Relaxed structures: R-3 CaPdF6(11-20) on Fm-3m PbS(100)

2 cells of CaPdF6(11-20) on 5 of PbS(100), with [1-10-1] along [001]; the film is strained by +4.6% and −1.6% in the plane and −2.1% along its normal. The learned potential PET-MAD placed the film on the substrate, for up to three pairs of terminations. DFT then relaxed up to 6 Å on each side of the interface, with the rest of the substrate held and the rest of the film rigid, and the same atoms of each slab alone.

The interface (16 Ca, 96 F, 40 Pb, 16 Pd and 40 S atoms), relaxed in r2SCAN+rVV10:
208
Lattice="4.2033 4.2033 0 -12.6099 8.4066 0 0 0 57.6" pbc="T T F"
S 0.006 0.008 7.309
Pb -2.097 2.104 7.262
S -4.197 4.211 7.309
S 0.006 4.211 7.309
Pb -6.301 6.307 7.262
Pb -2.097 6.307 7.262
S -8.401 8.414 7.309
S -4.197 8.414 7.309
Pb -10.504 10.511 7.262
Pb -6.301 10.511 7.262
S -2.097 2.099 10.04
S -6.3 6.302 10.04
S -2.097 6.302 10.04
S -10.503 10.505 10.04
S -6.3 10.505 10.04
Pb -4.201 4.201 10.084
Pb 0.003 4.201 10.084
Pb -8.404 8.404 10.084
Pb -4.201 8.404 10.084
Pb -8.404 12.607 10.084
S 0 0 13.193
Pb -2.102 2.102 13.193
Pb 2.102 2.102 13.193
S -4.203 4.203 13.193
S 0 4.203 13.193
Pb -6.305 6.305 13.193
Pb -2.102 6.305 13.193
S -8.407 8.407 13.193
S -4.203 8.407 13.193
Pb -6.305 10.508 13.193
Pb 0 0 16.165
S -2.102 2.102 16.165
S 2.102 2.102 16.165
Pb -4.203 4.203 16.165
Pb 0 4.203 16.165
S -6.305 6.305 16.165
S -2.102 6.305 16.165
Pb -8.407 8.407 16.165
Pb -4.203 8.407 16.165
S -6.305 10.508 16.165
S 0 0 19.137
Pb -2.102 2.102 19.137
Pb 2.102 2.102 19.137
S -4.203 4.203 19.137
S 0 4.203 19.137
Pb -6.305 6.305 19.137
Pb -2.102 6.305 19.137
S -8.407 8.407 19.137
S -4.203 8.407 19.137
Pb -6.305 10.508 19.137
Pb 0 0 22.109
S -2.102 2.102 22.109
S 2.102 2.102 22.109
Pb -4.203 4.203 22.109
Pb 0 4.203 22.109
S -6.305 6.305 22.109
S -2.102 6.305 22.109
Pb -8.407 8.407 22.109
Pb -4.203 8.407 22.109
S -6.305 10.508 22.109
S -4.197 4.236 25.014
S -8.422 8.413 25.004
S -4.209 8.403 24.994
S -12.583 8.427 25.07
Pb -10.445 10.479 25.147
Pb -2.125 2.12 25.239
S -0.037 4.22 25.18
Pb -2.138 6.256 25.196
Pb -6.37 6.368 25.222
Pb -6.33 10.445 25.182
S -10.382 10.488 27.864
S -6.4 10.461 27.902
Pb 0.042 0.05 27.983
S -2.055 2.145 28.024
S -2.241 6.205 28.016
S -6.35 6.297 27.975
Pb -4.393 4.246 28.073
Pb -4.268 8.586 28.143
Pb -0.279 4.241 28.362
Pb -8.484 8.934 29.085
F -10.972 8.668 30.003
F -4.08 4.107 30.335
F -4.104 8.835 30.322
F -8.734 11.022 30.422
F -1.354 4.204 30.637
F -6.244 10.353 31.112
Pd -2.9 5.435 31.191
Pd -7.362 11.856 31.522
F -0.154 0.749 31.848
F -4.459 6.404 31.871
Ca -1.698 2.453 32.089
F -1.761 6.736 32.077
F 0.822 5.197 32.277
Ca -4.954 8.521 32.266
F -7.161 7.772 32.385
F -10.122 8.516 32.46
F -3.257 3.651 32.984
F -6.871 5.101 33.141
F -7.921 10.871 33.07
F 1.827 3.036 33.267
F -9.167 6.15 33.576
F -0.711 3.475 33.775
Ca -5.227 3.595 33.86
Pd -7.398 6.777 34.02
Pd 0.861 4.479 34.061
Ca -9.537 9.831 34.157
F -1.757 1.306 34.411
F -5.62 7.557 34.471
F -0.14 5.917 34.807
F -2.978 6.938 34.898
F -8.026 8.38 34.894
F -11.518 9.072 34.914
F -2.356 4.358 35.595
F -4.866 5.053 35.647
F -7.657 5.764 35.62
F -6.521 10.705 35.57
F -9.105 11.376 35.743
F 0.838 3.621 35.757
Ca -1.176 2.651 36.417
Pd -3.278 5.804 36.416
Pd -11.684 7.905 36.416
Ca -5.38 8.956 36.417
F -1.662 6.555 37.125
F -10.068 8.657 37.125
F -0.012 0.927 37.276
F -4.215 7.232 37.276
F 1.174 5.914 37.386
F -7.232 8.016 37.386
F -3.528 4.643 37.922
F -7.731 10.948 37.922
F 1.861 3.323 38.03
F -6.546 5.425 38.03
F -0.693 4.007 38.184
F -9.099 6.108 38.184
Ca -5.38 3.701 38.894
Pd 0.926 4.753 38.892
Pd -7.481 6.854 38.892
Ca -9.583 10.007 38.894
F -1.662 1.301 39.601
F -5.865 7.606 39.601
F -0.012 6.181 39.752
F -8.419 8.283 39.752
F -3.029 6.965 39.863
F -11.436 9.067 39.863
F 0.675 3.592 40.399
F -7.731 5.694 40.399
F -2.343 4.374 40.506
F -6.546 10.679 40.506
F -4.896 5.057 40.66
F -9.099 11.362 40.66
Ca -1.176 2.651 41.37
Pd -3.278 5.804 41.369
Pd -11.684 7.905 41.369
Ca -5.38 8.956 41.37
F -1.662 6.555 42.077
F -10.068 8.657 42.077
F -0.012 0.927 42.229
F -4.215 7.232 42.229
F 1.174 5.914 42.339
F -7.232 8.016 42.339
F -3.528 4.643 42.875
F -7.731 10.948 42.875
F 1.861 3.323 42.983
F -6.546 5.425 42.983
F -0.693 4.007 43.137
F -9.099 6.108 43.137
Ca -5.38 3.701 43.846
Pd 0.926 4.753 43.845
Pd -7.481 6.854 43.845
Ca -9.583 10.007 43.846
F -1.662 1.301 44.554
F -3.135 6.894 44.599
F -5.865 7.606 44.554
F -11.542 8.996 44.599
F -0.027 6.182 44.669
F -8.434 8.284 44.669
F 0.688 3.582 45.352
F -2.428 4.386 45.388
F -7.719 5.684 45.352
F -6.631 10.691 45.388
F -4.915 5.005 45.83
F -9.118 11.31 45.83
Pd -3.24 5.897 46.218
Pd -11.646 7.998 46.218
Ca -1.203 2.728 46.35
Ca -5.406 9.034 46.35
F -1.573 6.713 46.612
F -9.98 8.815 46.612
F 0.203 1.116 47.114
F -4 7.421 47.114
F 1.037 6.254 47.207
F -7.369 8.356 47.207
F -0.708 4.207 47.931
F -3.316 4.971 47.904
F -9.115 6.309 47.931
F -7.52 11.275 47.904
F 1.94 3.703 48.069
F -6.466 5.804 48.069
Ca -5.255 3.959 48.176
Ca -9.458 10.264 48.176
Pd 0.806 5.095 48.774
Pd -7.6 7.197 48.774
F -0.344 6.49 49.446
F -8.751 8.591 49.446
F -1.883 1.745 49.468
F -6.087 8.05 49.468
F 0.585 4.044 50.297
F -7.822 6.146 50.297

The strained slab of R-3 CaPdF6(11-20) alone (16 Ca, 96 F and 16 Pd atoms), relaxed in r2SCAN+rVV10:
128
Lattice="4.2033 4.2033 0 -12.6099 8.4066 0 0 0 33.6" pbc="T T F"
F -3.089 5.982 6.611
F 0.391 0.562 7.468
F -6.412 10.546 7.479
F -2.187 3.766 7.941
F -4.851 4.4 8.058
F -9.148 10.663 8.058
Pd -3.234 5.342 8.361
Pd -7.604 11.636 8.556
F -4.265 6.953 8.775
Ca -5.61 8.731 8.756
Ca -0.961 2.088 8.875
F -1.626 6.272 8.878
F -7.502 7.609 9.012
F 1.085 5.552 9.062
F -10.264 8.388 9.192
F 3.83 4.145 9.742
F -7.376 10.169 9.789
F 1.378 2.982 9.865
F -6.729 5.301 9.918
F -3.423 4.639 10.154
F -0.859 3.877 10.286
Ca -5.364 3.608 10.429
F -4.966 10.101 10.357
Ca -9.561 10.006 10.569
Pd 0.816 4.644 10.73
Pd -7.558 6.792 10.758
F -5.916 7.743 11.126
F -1.717 1.331 11.218
F 0.061 6.194 11.509
F -8.446 8.287 11.544
F -3.022 7.025 11.662
F -11.413 9.148 11.691
F -6.541 10.723 12.316
F 0.674 3.688 12.367
F -2.284 4.423 12.384
F -4.891 5.067 12.399
F -7.662 5.869 12.413
F -9.09 11.38 12.377
Pd -3.298 5.833 13.15
Pd -11.704 7.935 13.15
Ca -1.197 2.68 13.151
Ca -5.4 8.985 13.151
F -1.682 6.585 13.858
F -10.089 8.687 13.858
F -0.032 0.956 14.01
F -4.236 7.261 14.01
F 1.154 5.944 14.12
F -7.253 8.046 14.12
F -3.548 4.672 14.656
F -7.752 10.977 14.656
F 1.84 3.353 14.764
F -6.566 5.455 14.764
F -0.713 4.036 14.918
F -9.12 6.138 14.918
Ca -5.4 3.731 15.627
Pd 0.905 4.782 15.626
Pd -7.501 6.884 15.626
Ca -9.603 10.036 15.627
F -1.682 1.331 16.335
F -5.885 7.636 16.335
F -0.032 6.21 16.486
F -8.439 8.312 16.486
F -3.049 6.995 16.596
F -11.456 9.096 16.596
F 0.655 3.622 17.133
F -7.752 5.723 17.133
F -2.363 4.404 17.24
F -6.566 10.709 17.24
F -4.916 5.087 17.394
F -9.12 11.392 17.394
Ca -1.197 2.68 18.104
Pd -3.298 5.833 18.102
Pd -11.704 7.935 18.102
Ca -5.4 8.985 18.104
F -1.682 6.585 18.811
F -10.089 8.687 18.811
F -0.032 0.956 18.963
F -4.236 7.261 18.963
F 1.154 5.944 19.073
F -7.253 8.046 19.073
F -3.548 4.672 19.609
F -7.752 10.977 19.609
F 1.84 3.353 19.717
F -6.566 5.455 19.717
F -0.713 4.036 19.87
F -9.12 6.138 19.87
Ca -5.4 3.731 20.58
Pd 0.905 4.782 20.579
Pd -7.501 6.884 20.579
Ca -9.603 10.036 20.58
F -1.682 1.331 21.288
F -3.155 6.923 21.333
F -5.885 7.636 21.288
F -11.562 9.025 21.333
F -0.048 6.212 21.402
F -8.454 8.313 21.402
F 0.667 3.612 22.086
F -2.448 4.415 22.122
F -7.739 5.713 22.086
F -6.651 10.72 22.122
F -4.935 5.035 22.564
F -9.138 11.34 22.564
Pd -3.26 5.926 22.952
Pd -11.667 8.028 22.952
Ca -1.223 2.758 23.084
Ca -5.426 9.063 23.084
F -1.594 6.742 23.346
F -10 8.844 23.346
F 0.183 1.146 23.848
F -4.02 7.451 23.848
F 1.017 6.284 23.941
F -7.39 8.386 23.941
F -3.337 5 24.638
F -7.54 11.305 24.638
F -0.728 4.237 24.665
F -9.135 6.339 24.665
F 1.92 3.732 24.803
F -6.487 5.834 24.803
Ca -5.275 3.988 24.91
Ca -9.478 10.293 24.91
Pd 0.786 5.124 25.508
Pd -7.621 7.226 25.508
F -1.904 1.775 26.202
F -0.364 6.519 26.179
F -6.107 8.08 26.202
F -8.771 8.621 26.179
F 0.564 4.074 27.031
F -7.842 6.175 27.031
